Relaxed crystal structures

Ti4MoRe5 (P4/mmm), relaxed in r2SCAN:
{"group": "P4/mmm", "cell": {"a": 3.105, "c": 15.567}, "sites": [["Ti", "2g", 0, 0, 0.2021], ["Ti", "2g", 0, 0, 0.4002], ["Mo", "1a", 0, 0, 0], ["Re", "1d", 0.5, 0.5, 0.5], ["Re", "2h", 0.5, 0.5, 0.0991], ["Re", "2h", 0.5, 0.5, 0.2994]]}

Ti6Ga2N (P4/mmm), relaxed in r2SCAN:
{"group": "P4/mmm", "cell": {"a": 4.098, "c": 7.951}, "sites": [["Ti", "2e", 0, 0.5, 0.5], ["Ti", "2f", 0, 0.5, 0], ["Ti", "2g", 0, 0, 0.2622], ["Ga", "2h", 0.5, 0.5, 0.253], ["N", "1a", 0, 0, 0]]}

Ti6Ga2N (P-3m1), relaxed in r2SCAN:
{"group": "P-3m1", "cell": {"a": 5.726, "c": 4.688}, "sites": [["Ti", "6i", 0.8311, 0.1689, 0.2563], ["Ga", "2d", "1/3", "2/3", 0.2457], ["N", "1a", 0, 0, 0]]}

MgTi3Co4 (R-3m), relaxed in r2SCAN:
{"group": "R-3m", "cell": {"a": 4.212, "c": 20.655}, "sites": [["Mg", "3a", 0, 0, 0], ["Ti", "3b", 0, 0, 0.5], ["Ti", "6c", 0, 0, 0.2529], ["Co", "6c", 0, 0, 0.1289], ["Co", "6c", 0, 0, 0.3795]]}

TiWCu (P4/nmm), relaxed in r2SCAN:
{"group": "P4/nmm", "origin": 2, "cell": {"a": 3.145, "c": 8.843}, "sites": [["Ti", "2c", 0.25, 0.25, 0.231], ["W", "2c", 0.25, 0.25, 0.5866], ["Cu", "2c", 0.25, 0.25, 0.9282]]}

TiWAu (P4/nmm), relaxed in r2SCAN:
{"group": "P4/nmm", "origin": 2, "cell": {"a": 3.226, "c": 9.39}, "sites": [["Ti", "2c", 0.25, 0.25, 0.2504], ["W", "2c", 0.25, 0.25, 0.5799], ["Au", "2c", 0.25, 0.25, 0.9054]]}

HfTi2Sn (Cmcm), relaxed in r2SCAN:
{"group": "Cmcm", "cell": {"a": 6.445, "b": 9.85, "c": 4.841}, "sites": [["Hf", "4c", 0, 0.1257, 0.25], ["Ti", "8g", 0.2215, 0.4059, 0.25], ["Sn", "4c", 0, 0.6715, 0.25]]}
